Relaxed structures from a DFT study of the hcp Ru(0001) / 7 atomic planes of Ta-terminated WC-type TaN(0001) / hcp Ru(0001) junction

They can include metastable forms and reference structures, such as a clean host or a free molecule. Learned potentials proposed many of the starting structures, and made any amorphous part.

The stack (N39Ru160Ta52), relaxed in r2SCAN under constraints:
251
Lattice="10.7408 0 0 -5.3704 9.3018 0 0 0 44" pbc="T T F"
Ru 0 1.55 6.5
Ru 2.685 1.55 6.5
Ru 5.37 1.55 6.5
Ru 8.056 1.55 6.5
Ru -1.343 3.876 6.5
Ru 1.343 3.876 6.5
Ru 4.028 3.876 6.5
Ru 6.713 3.876 6.5
Ru -2.685 6.201 6.5
Ru 0 6.201 6.5
Ru 2.685 6.201 6.5
Ru 5.37 6.201 6.5
Ru -4.028 8.527 6.5
Ru -1.343 8.527 6.5
Ru 1.343 8.527 6.5
Ru 4.028 8.527 6.5
Ru 0 0 8.639
Ru 2.685 0 8.639
Ru 5.37 0 8.639
Ru 8.056 0 8.639
Ru -1.343 2.325 8.639
Ru 1.343 2.325 8.639
Ru 4.028 2.325 8.639
Ru 6.713 2.325 8.639
Ru -2.685 4.651 8.639
Ru 0 4.651 8.639
Ru 2.685 4.651 8.639
Ru 5.37 4.651 8.639
Ru -4.028 6.976 8.639
Ru -1.343 6.976 8.639
Ru 1.343 6.976 8.639
Ru 4.028 6.976 8.639
Ru -0.012 1.555 10.785
Ru 2.683 1.553 10.791
Ru 5.372 1.551 10.791
Ru 8.044 1.56 10.783
Ru -1.344 3.876 10.787
Ru 1.338 3.862 10.783
Ru 4.038 3.87 10.776
Ru 6.722 3.883 10.785
Ru -2.672 6.206 10.783
Ru 0.002 6.189 10.784
Ru 2.682 6.184 10.758
Ru 5.386 6.207 10.759
Ru -4.03 8.538 10.777
Ru -1.344 8.524 10.791
Ru 1.332 8.519 10.775
Ru 4.014 8.538 10.758
Ru 4.03 6.977 12.836
Ru 2.68 0.008 12.924
Ru 8.014 0.011 12.884
Ru 10.702 0.015 12.889
Ru 1.318 2.306 12.936
Ru 4.036 2.326 12.926
Ru 9.37 2.335 12.925
Ru 6.706 2.357 12.935
Ru 0.005 4.622 12.924
Ru 2.698 4.61 12.884
Ru -2.664 4.671 12.925
Ru 5.401 4.678 12.89
Ru 1.349 6.937 12.888
Ru -3.998 7.007 12.886
Ru -1.313 6.966 12.934
Ru -0.006 9.295 12.925
Ru 2.785 6.118 14.945
Ru 3.901 8.482 14.947
Ru 4.122 3.871 15.044
Ru 5.394 6.332 14.951
Ru 1.286 8.447 15.041
Ru -4.069 8.612 15.043
Ru -0.106 1.502 15.096
Ru 2.725 1.545 15.092
Ru 5.341 1.515 15.092
Ru 7.968 1.544 15.095
Ru 1.389 3.807 15.095
Ru -1.344 3.875 15.111
Ru 6.723 3.988 15.094
Ru 0.093 6.134 15.091
Ru -2.646 6.276 15.096
Ru -1.363 8.565 15.091
Ta 6.978 0.103 17.355
Ta 4.025 0.769 17.374
Ta 1.161 1.513 17.355
Ta 9.028 2.229 17.376
Ta 6.103 2.877 17.355
Ta 3.126 3.657 17.356
Ta 0.256 4.371 17.373
Ta -2.586 5.008 17.375
Ta 5.238 5.666 17.357
Ta 2.288 6.57 17.354
Ta -0.561 7.217 17.352
Ta -3.401 7.847 17.356
Ta 4.548 8.671 17.356
N 2.378 0.277 18.817
N -0.498 1.02 18.843
N 7.352 1.739 18.845
N 4.424 2.439 18.816
N 1.521 3.163 18.843
N 6.502 4.559 18.843
N 3.579 5.31 18.807
N 0.696 6.027 18.837
N -2.172 6.704 18.844
N 5.683 7.413 18.811
N 2.811 8.186 18.807
N -0.097 8.89 18.814
N -1.348 3.869 18.865
Ta 6.923 0.061 20.238
Ta 4.025 0.767 20.241
Ta 1.137 1.479 20.247
Ta 6.085 2.914 20.246
Ta 3.19 3.631 20.238
Ta 5.256 5.772 20.237
Ta 2.37 6.502 20.23
Ta -0.52 7.212 20.239
Ta -3.411 7.914 20.241
Ta 4.445 8.638 20.238
Ta 8.988 2.2 20.257
Ta 0.304 4.35 20.25
Ta -2.59 5.057 20.255
N 2.373 0.284 21.683
N -0.512 1.006 21.689
N 7.331 1.725 21.688
N 4.435 2.435 21.681
N 1.55 3.149 21.682
N -1.347 3.869 21.69
N 6.494 4.583 21.687
N 3.607 5.301 21.673
N 0.72 6.021 21.672
N -2.177 6.73 21.682
N 5.673 7.444 21.681
N 2.789 8.17 21.673
N -0.104 8.881 21.674
Ta 6.918 0.058 23.116
Ta 4.027 0.759 23.121
Ta 1.141 1.48 23.128
Ta 8.989 2.205 23.128
Ta 6.088 2.915 23.123
Ta 3.199 3.627 23.117
Ta 0.311 4.347 23.112
Ta -2.591 5.06 23.123
Ta 5.253 5.778 23.121
Ta 2.369 6.499 23.104
Ta -0.522 7.205 23.107
Ta -3.418 7.917 23.125
Ta 4.437 8.646 23.124
N 7.338 1.733 24.548
N 4.443 2.424 24.546
N 1.568 3.166 24.522
N -1.324 3.885 24.522
N 6.487 4.586 24.548
N 3.586 5.312 24.516
N 0.719 6.017 24.497
N -2.172 6.707 24.522
N 2.763 8.174 24.518
N -0.104 8.851 24.516
N 2.379 0.257 24.552
N -0.493 1.028 24.555
N 5.644 7.457 24.551
Ta 6.876 0.061 26.007
Ta 4.036 0.692 26.006
Ta 1.243 1.516 26.007
Ta 9.044 2.248 26.009
Ta 6.091 2.915 25.989
Ta 3.226 3.661 26.007
Ta 0.354 4.376 25.989
Ta -2.573 5.023 26.01
Ta 5.19 5.805 26.005
Ta 2.323 6.519 25.986
Ta -0.519 7.155 25.987
Ta -3.439 7.813 26.005
Ta 4.353 8.715 26.004
Ru 8.723 1.288 28.321
Ru 6.074 1.406 28.271
Ru 3.368 1.453 28.32
Ru 1.961 3.645 28.267
Ru -0.706 3.686 28.268
Ru 4.792 3.688 28.27
Ru 7.408 3.658 28.271
Ru 3.454 5.949 28.266
Ru 0.724 6.019 28.251
Ru 6.189 6.012 28.318
Ru -1.951 6.131 28.269
Ru 2.159 8.277 28.27
Ru -0.58 8.419 28.267
Ru 0.597 1.323 28.415
Ru 4.852 8.26 28.414
Ru -3.28 8.474 28.413
Ru 7.431 2.136 30.437
Ru 4.746 2.151 30.438
Ru 3.384 4.448 30.427
Ru -1.968 4.499 30.427
Ru 0.695 4.478 30.437
Ru 6.102 4.469 30.436
Ru -0.597 6.814 30.437
Ru 2.071 6.765 30.437
Ru 0.754 9.109 30.428
Ru -0.661 2.153 30.478
Ru 2.028 2.158 30.473
Ru -3.273 6.82 30.472
Ru 4.764 6.753 30.477
Ru -4.645 9.119 30.526
Ru 3.416 9.079 30.473
Ru -1.932 9.15 30.477
Ru 0.71 1.379 32.604
Ru 3.407 1.379 32.586
Ru 6.093 1.365 32.571
Ru 8.769 1.36 32.587
Ru -0.63 3.703 32.58
Ru 2.055 3.698 32.578
Ru 4.749 3.696 32.571
Ru 7.439 3.694 32.571
Ru -1.953 6.026 32.578
Ru 0.723 6.019 32.575
Ru 3.405 6.004 32.579
Ru 6.105 6.013 32.586
Ru -3.288 8.349 32.604
Ru -0.605 8.348 32.579
Ru 2.068 8.332 32.578
Ru 4.748 8.327 32.604
Ru -0.619 2.143 34.723
Ru 2.066 2.143 34.723
Ru 4.752 2.143 34.723
Ru 7.437 2.143 34.723
Ru -1.961 4.468 34.723
Ru 0.724 4.468 34.723
Ru 3.409 4.468 34.723
Ru 6.094 4.468 34.723
Ru -3.304 6.794 34.723
Ru -0.619 6.794 34.723
Ru 2.066 6.794 34.723
Ru 4.752 6.794 34.723
Ru -4.647 9.119 34.723
Ru -1.961 9.119 34.723
Ru 0.724 9.119 34.723
Ru 3.409 9.119 34.723
Ru 0.724 1.367 36.862
Ru 3.409 1.367 36.862
Ru 6.094 1.367 36.862
Ru 8.779 1.367 36.862
Ru -0.619 3.693 36.862
Ru 2.066 3.693 36.862
Ru 4.752 3.693 36.862
Ru 7.437 3.693 36.862
Ru -1.961 6.018 36.862
Ru 0.724 6.018 36.862
Ru 3.409 6.018 36.862
Ru 6.094 6.018 36.862
Ru -3.304 8.344 36.862
Ru -0.619 8.344 36.862
Ru 2.066 8.344 36.862
Ru 4.752 8.344 36.862

The stack (N39Ru160Ta52), relaxed in r2SCAN under constraints:
251
Lattice="10.7408 0 0 -5.3704 9.3018 0 0 0 44" pbc="T T F"
Ru 0 1.55 6.5
Ru 2.685 1.55 6.5
Ru 5.37 1.55 6.5
Ru 8.056 1.55 6.5
Ru -1.343 3.876 6.5
Ru 1.343 3.876 6.5
Ru 4.028 3.876 6.5
Ru 6.713 3.876 6.5
Ru -2.685 6.201 6.5
Ru 0 6.201 6.5
Ru 2.685 6.201 6.5
Ru 5.37 6.201 6.5
Ru -4.028 8.527 6.5
Ru -1.343 8.527 6.5
Ru 1.343 8.527 6.5
Ru 4.028 8.527 6.5
Ru 0 0 8.639
Ru 2.685 0 8.639
Ru 5.37 0 8.639
Ru 8.056 0 8.639
Ru -1.343 2.325 8.639
Ru 1.343 2.325 8.639
Ru 4.028 2.325 8.639
Ru 6.713 2.325 8.639
Ru -2.685 4.651 8.639
Ru 0 4.651 8.639
Ru 2.685 4.651 8.639
Ru 5.37 4.651 8.639
Ru -4.028 6.976 8.639
Ru -1.343 6.976 8.639
Ru 1.343 6.976 8.639
Ru 4.028 6.976 8.639
Ru 4.035 3.877 10.746
Ru -0.004 1.537 10.785
Ru 2.688 1.54 10.771
Ru 5.386 1.552 10.776
Ru 8.06 1.555 10.787
Ru -1.339 3.871 10.788
Ru 1.333 3.857 10.763
Ru 6.73 3.881 10.776
Ru -2.687 6.202 10.793
Ru -0.006 6.196 10.789
Ru 2.67 6.21 10.764
Ru 5.365 6.22 10.767
Ru -4.031 8.527 10.789
Ru -1.339 8.527 10.794
Ru 1.337 8.532 10.788
Ru 4.014 8.532 10.786
Ru 2.672 4.639 12.831
Ru 5.389 4.687 12.849
Ru 5.376 0.026 12.935
Ru 8.038 0.019 12.931
Ru -1.331 2.31 12.931
Ru 1.349 2.28 12.893
Ru 4.057 2.328 12.86
Ru 6.742 2.352 12.911
Ru 0.011 4.617 12.913
Ru -2.66 4.653 12.938
Ru -1.344 6.976 12.931
Ru 1.316 6.985 12.918
Ru 3.984 6.991 12.888
Ru 6.694 6.986 12.925
Ru -2.682 9.292 12.93
Ru 5.345 9.285 12.93
Ru 4.05 3.931 14.851
Ru 2.802 1.531 15.038
Ru 1.435 3.776 14.995
Ru 2.574 6.108 15.008
Ru 5.284 6.231 15.03
Ru 0.024 1.476 15.101
Ru 8.073 1.591 15.111
Ru 5.393 1.671 15.07
Ru -1.271 3.856 15.117
Ru 6.704 3.992 15.067
Ru -0.051 6.161 15.07
Ru -2.692 6.251 15.077
Ru -4.006 8.506 15.114
Ru -1.343 8.496 15.092
Ru 1.28 8.53 15.116
Ru 3.924 8.502 15.094
Ta 3.923 3.638 17.333
Ta 7.706 0.131 17.37
Ta 4.765 0.787 17.368
Ta 1.8 1.594 17.356
Ta -1.044 2.278 17.376
Ta 6.848 2.91 17.374
Ta 0.998 4.489 17.365
Ta -1.856 5.125 17.363
Ta 6.065 5.804 17.368
Ta 3.221 6.629 17.361
Ta 0.268 7.298 17.366
Ta -2.655 7.997 17.378
Ta 5.212 8.746 17.357
N 3.099 0.366 18.824
N 5.182 2.481 18.824
N 2.27 3.241 18.809
N -0.605 3.945 18.848
N 7.263 4.619 18.842
N 4.379 5.357 18.798
N 1.499 6.111 18.821
N -1.415 6.804 18.823
N -4.306 7.511 18.83
N 0.656 8.955 18.845
N 0.212 1.088 18.852
N 8.086 1.783 18.865
N 3.557 8.253 18.851
Ta 4.768 0.837 20.248
Ta 1.878 1.56 20.245
Ta 3.948 3.698 20.23
Ta 1.061 4.426 20.243
Ta 6.021 5.838 20.242
Ta 3.134 6.563 20.237
Ta 0.236 7.284 20.245
Ta -2.662 7.993 20.248
Ta 5.193 8.71 20.246
Ta 7.67 0.123 20.253
Ta -1.007 2.275 20.258
Ta 6.84 2.977 20.255
Ta -1.83 5.131 20.25
N 3.117 0.364 21.687
N 0.235 1.083 21.687
N 8.081 1.793 21.691
N 5.184 2.504 21.687
N 2.302 3.229 21.682
N -0.589 3.946 21.691
N 7.258 4.649 21.689
N 4.369 5.362 21.675
N 1.475 6.089 21.679
N -1.422 6.803 21.686
N -4.31 7.513 21.68
N 3.541 8.23 21.678
N 0.639 8.947 21.684
Ta 7.666 0.119 23.115
Ta 4.768 0.834 23.129
Ta 1.883 1.563 23.128
Ta -1.005 2.275 23.127
Ta 6.844 2.976 23.129
Ta 3.957 3.698 23.124
Ta 1.066 4.425 23.124
Ta -1.832 5.132 23.127
Ta 6.02 5.842 23.12
Ta 3.131 6.562 23.109
Ta 0.229 7.279 23.121
Ta -2.668 7.996 23.126
Ta 5.188 8.713 23.113
N 0.211 1.089 24.526
N 8.084 1.766 24.524
N 4.386 5.382 24.522
N 1.496 6.102 24.52
N -1.433 6.804 24.55
N -4.336 7.527 24.521
N 3.538 8.232 24.501
N 0.645 8.923 24.525
N 3.091 0.372 24.556
N 5.195 2.474 24.555
N 2.324 3.247 24.554
N -0.583 3.952 24.551
N 7.262 4.641 24.551
Ta 7.669 0.069 25.993
Ta 4.749 0.728 26.008
Ta 1.801 1.632 26.008
Ta -1.046 2.279 26.014
Ta 6.853 2.908 26.012
Ta 4.06 3.732 26.008
Ta 1.122 4.466 26.009
Ta -1.831 5.133 25.992
Ta 6.045 5.877 26.01
Ta 3.172 6.592 25.989
Ta 0.247 7.24 26.012
Ta -2.731 8.021 26.009
Ta 5.141 8.735 25.992
Ru -0.391 1.196 28.274
Ru 7.611 1.339 28.271
Ru 0.802 3.51 28.324
Ru -1.847 3.628 28.275
Ru 6.188 3.676 28.324
Ru -3.13 5.91 28.273
Ru -0.514 5.88 28.274
Ru 2.113 5.909 28.27
Ru 4.78 5.867 28.27
Ru -4.466 8.172 28.27
Ru -1.733 8.235 28.321
Ru 3.542 8.24 28.255
Ru 0.868 8.353 28.272
Ru 2.301 1.181 28.418
Ru 4.911 1.396 28.414
Ru 3.417 3.546 28.418
Ru 8.944 2.029 30.431
Ru -0.49 4.358 30.44
Ru 7.566 4.374 30.441
Ru -1.819 6.691 30.44
Ru 0.851 6.722 30.431
Ru 3.514 6.7 30.44
Ru 6.204 6.671 30.43
Ru 2.222 9.036 30.44
Ru 4.891 8.987 30.441
Ru 0.865 2 30.477
Ru 3.545 2.041 30.529
Ru 6.258 2.071 30.48
Ru 2.159 4.376 30.481
Ru 4.847 4.38 30.476
Ru -3.157 8.976 30.48
Ru -0.454 9.043 30.475
Ru 2.197 1.248 32.607
Ru -0.483 1.253 32.582
Ru 4.902 1.27 32.607
Ru 7.585 1.269 32.583
Ru -1.829 3.588 32.575
Ru 0.847 3.583 32.59
Ru 3.53 3.601 32.607
Ru 6.227 3.602 32.589
Ru -3.172 5.918 32.575
Ru -0.483 5.916 32.574
Ru 2.189 5.926 32.583
Ru 4.874 5.92 32.581
Ru -4.517 8.227 32.583
Ru -1.817 8.236 32.589
Ru 0.867 8.248 32.581
Ru 3.542 8.241 32.578
Ru 0.858 2.04 34.726
Ru 3.543 2.04 34.726
Ru 6.229 2.04 34.726
Ru 8.914 2.04 34.726
Ru -0.484 4.365 34.726
Ru 2.201 4.365 34.726
Ru 4.886 4.365 34.726
Ru 7.571 4.365 34.726
Ru -1.827 6.691 34.726
Ru 0.858 6.691 34.726
Ru 3.543 6.691 34.726
Ru 6.229 6.691 34.726
Ru -3.17 9.016 34.726
Ru -0.484 9.016 34.726
Ru 2.201 9.016 34.726
Ru 4.886 9.016 34.726
Ru -0.484 1.265 36.866
Ru 2.201 1.265 36.866
Ru 4.886 1.265 36.866
Ru 7.571 1.265 36.866
Ru -1.827 3.59 36.866
Ru 0.858 3.59 36.866
Ru 3.543 3.59 36.866
Ru 6.229 3.59 36.866
Ru -3.17 5.916 36.866
Ru -0.484 5.916 36.866
Ru 2.201 5.916 36.866
Ru 4.886 5.916 36.866
Ru -4.512 8.241 36.866
Ru -1.827 8.241 36.866
Ru 0.858 8.241 36.866
Ru 3.543 8.241 36.866

The stack (N39Ru160Ta52), relaxed in r2SCAN under constraints:
251
Lattice="10.7408 0 0 -5.3704 9.3018 0 0 0 44" pbc="T T F"
Ru 0 1.55 6.5
Ru 2.685 1.55 6.5
Ru 5.37 1.55 6.5
Ru 8.056 1.55 6.5
Ru -1.343 3.876 6.5
Ru 1.343 3.876 6.5
Ru 4.028 3.876 6.5
Ru 6.713 3.876 6.5
Ru -2.685 6.201 6.5
Ru 0 6.201 6.5
Ru 2.685 6.201 6.5
Ru 5.37 6.201 6.5
Ru -4.028 8.527 6.5
Ru -1.343 8.527 6.5
Ru 1.343 8.527 6.5
Ru 4.028 8.527 6.5
Ru 0 0 8.639
Ru 2.685 0 8.639
Ru 5.37 0 8.639
Ru 8.056 0 8.639
Ru -1.343 2.325 8.639
Ru 1.343 2.325 8.639
Ru 4.028 2.325 8.639
Ru 6.713 2.325 8.639
Ru -2.685 4.651 8.639
Ru 0 4.651 8.639
Ru 2.685 4.651 8.639
Ru 5.37 4.651 8.639
Ru -4.028 6.976 8.639
Ru -1.343 6.976 8.639
Ru 1.343 6.976 8.639
Ru 4.028 6.976 8.639
Ru 8.054 1.549 10.742
Ru 2.689 1.549 10.79
Ru 5.358 1.534 10.767
Ru 0.014 1.556 10.769
Ru -1.352 3.895 10.767
Ru 1.34 3.879 10.794
Ru 4.025 3.873 10.795
Ru 6.7 3.885 10.769
Ru -2.696 6.207 10.786
Ru -0.005 6.198 10.79
Ru 2.688 6.201 10.794
Ru 5.369 6.205 10.79
Ru -4.018 8.533 10.787
Ru -1.343 8.516 10.787
Ru 1.339 8.511 10.77
Ru 4.048 8.523 10.767
Ru 6.688 2.312 12.837
Ru -1.341 2.354 12.836
Ru 2.709 9.285 12.836
Ru 0.035 0.029 12.897
Ru 1.36 2.334 12.932
Ru 4.04 2.301 12.929
Ru -0.029 4.655 12.927
Ru 2.684 4.652 12.934
Ru 5.354 4.662 12.934
Ru 8.013 4.668 12.897
Ru -4.032 7 12.933
Ru -1.361 6.963 12.933
Ru 1.339 6.957 12.936
Ru 4.043 6.997 12.928
Ru -2.664 9.296 12.932
Ru 0.007 9.258 12.898
Ru 8.056 1.546 14.819
Ru 5.449 1.461 15.033
Ru -0.038 1.678 15.039
Ru 6.62 3.779 15.042
Ru -1.466 3.85 15.028
Ru 1.471 8.495 15.047
Ru 4.07 8.637 15.029
Ru 2.726 1.573 15.123
Ru 1.348 3.919 15.08
Ru 3.985 3.863 15.082
Ru -2.763 6.202 15.105
Ru -0.008 6.153 15.128
Ru 2.717 6.173 15.082
Ru 5.33 6.221 15.123
Ru -1.305 8.464 15.104
Ru -3.991 8.596 15.102
Ta 8.042 1.568 17.322
Ta 3.057 0.119 17.37
Ta 0.205 0.748 17.363
Ta 5.116 2.334 17.372
Ta 2.252 2.979 17.371
Ta -0.557 3.716 17.37
Ta 7.299 4.482 17.365
Ta 4.344 5.136 17.373
Ta 1.43 5.873 17.372
Ta -1.449 6.605 17.373
Ta 6.417 7.264 17.368
Ta 3.466 7.942 17.37
Ta 0.52 8.758 17.367
N 9.273 0.348 18.804
N 6.376 1.105 18.809
N 3.498 1.8 18.845
N 0.616 2.484 18.829
N 8.484 3.237 18.808
N 5.591 3.97 18.832
N 2.675 4.663 18.825
N -0.214 5.384 18.848
N 4.741 6.806 18.844
N 1.815 7.536 18.832
N -3.093 6.108 18.86
N -1.063 8.246 18.862
N -3.93 8.935 18.858
Ta 0.192 0.839 20.242
Ta 8.043 1.563 20.227
Ta 5.157 2.288 20.248
Ta 2.264 2.992 20.249
Ta -0.625 3.701 20.246
Ta 7.228 4.426 20.249
Ta 3.49 8.002 20.244
Ta 0.602 8.725 20.249
Ta 3.086 0.134 20.254
Ta 4.329 5.145 20.251
Ta 1.432 5.855 20.252
Ta -1.453 6.571 20.259
Ta 6.392 7.284 20.253
N 9.274 0.369 21.676
N 6.391 1.092 21.684
N 3.504 1.809 21.686
N 0.61 2.513 21.682
N 8.461 3.224 21.684
N 5.573 3.953 21.69
N 2.677 4.666 21.688
N -0.214 5.372 21.692
N -3.103 6.089 21.691
N 4.736 6.811 21.685
N 1.841 7.527 21.689
N -1.043 8.243 21.691
N -3.938 8.956 21.682
Ta 3.085 0.137 23.117
Ta 0.192 0.842 23.111
Ta 8.039 1.558 23.124
Ta 5.153 2.288 23.13
Ta 2.263 2.998 23.123
Ta -0.627 3.699 23.126
Ta 7.228 4.422 23.131
Ta 4.333 5.148 23.129
Ta 1.435 5.856 23.128
Ta -1.453 6.568 23.128
Ta 6.397 7.287 23.117
Ta 3.494 8.002 23.121
Ta 0.6 8.722 23.128
N 9.283 0.346 24.522
N 3.479 1.815 24.527
N 0.611 2.489 24.522
N -3.087 6.107 24.529
N 4.761 6.826 24.524
N -1.068 8.253 24.526
N -3.937 8.957 24.504
N 6.361 1.097 24.556
N 8.465 3.198 24.555
N 5.592 3.97 24.558
N 2.684 4.675 24.552
N -0.211 5.364 24.553
N 1.834 7.528 24.551
Ta 3.038 0.158 25.994
Ta 0.195 0.794 25.992
Ta 8.018 1.453 26.007
Ta 5.07 2.356 26.01
Ta 2.221 3.002 26.013
Ta -0.619 3.632 26.011
Ta 7.329 4.455 26.012
Ta 4.389 5.19 26.011
Ta 1.437 5.856 25.994
Ta -1.428 6.602 26.015
Ta 6.439 7.317 25.994
Ta 3.513 7.965 26.012
Ta 0.537 8.747 26.011
Ru 2.875 1.918 28.276
Ru 0.136 2.06 28.272
Ru 4.068 4.231 28.326
Ru 1.419 4.349 28.276
Ru -1.287 4.396 28.325
Ru -2.695 6.588 28.272
Ru 0.137 6.631 28.275
Ru 2.753 6.601 28.275
Ru 5.38 6.629 28.273
Ru -1.2 8.893 28.272
Ru -3.932 8.962 28.257
Ru 1.534 8.956 28.323
Ru 4.135 9.074 28.273
Ru 5.567 1.901 28.42
Ru 8.176 2.116 28.415
Ru 6.683 4.266 28.42
Ru 2.787 0.406 30.443
Ru 0.118 0.455 30.442
Ru 1.469 2.75 30.433
Ru 0.091 5.094 30.443
Ru 2.776 5.079 30.442
Ru -3.96 7.421 30.443
Ru -1.271 7.392 30.432
Ru 1.447 7.412 30.442
Ru 4.118 7.443 30.432
Ru 5.48 0.395 30.482
Ru 8.183 0.462 30.477
Ru 4.132 2.721 30.478
Ru -1.217 2.791 30.481
Ru 6.811 2.761 30.53
Ru -2.627 5.101 30.478
Ru 5.425 5.097 30.483
Ru 0.11 1.99 32.584
Ru 2.783 1.974 32.583
Ru 5.463 1.968 32.609
Ru 8.168 1.991 32.609
Ru -1.248 4.322 32.59
Ru 1.438 4.308 32.576
Ru 4.114 4.303 32.592
Ru 6.796 4.322 32.609
Ru -2.6 6.641 32.583
Ru 0.094 6.639 32.576
Ru 2.784 6.637 32.576
Ru 5.455 6.646 32.585
Ru -1.25 8.948 32.585
Ru -3.932 8.962 32.58
Ru 1.45 8.956 32.591
Ru 4.133 8.969 32.583
Ru 0.097 0.435 34.728
Ru 2.782 0.435 34.728
Ru 5.467 0.435 34.728
Ru 8.152 0.435 34.728
Ru -1.246 2.76 34.728
Ru 1.439 2.76 34.728
Ru 4.124 2.76 34.728
Ru 6.81 2.76 34.728
Ru -2.589 5.086 34.728
Ru 0.097 5.086 34.728
Ru 2.782 5.086 34.728
Ru 5.467 5.086 34.728
Ru -3.931 7.411 34.728
Ru -1.246 7.411 34.728
Ru 1.439 7.411 34.728
Ru 4.124 7.411 34.728
Ru 0.097 1.985 36.867
Ru 2.782 1.985 36.867
Ru 5.467 1.985 36.867
Ru 8.152 1.985 36.867
Ru -1.246 4.311 36.867
Ru 1.439 4.311 36.867
Ru 4.124 4.311 36.867
Ru 6.81 4.311 36.867
Ru -2.589 6.636 36.867
Ru 0.097 6.636 36.867
Ru 2.782 6.636 36.867
Ru 5.467 6.636 36.867
Ru -3.931 8.962 36.867
Ru -1.246 8.962 36.867
Ru 1.439 8.962 36.867
Ru 4.124 8.962 36.867
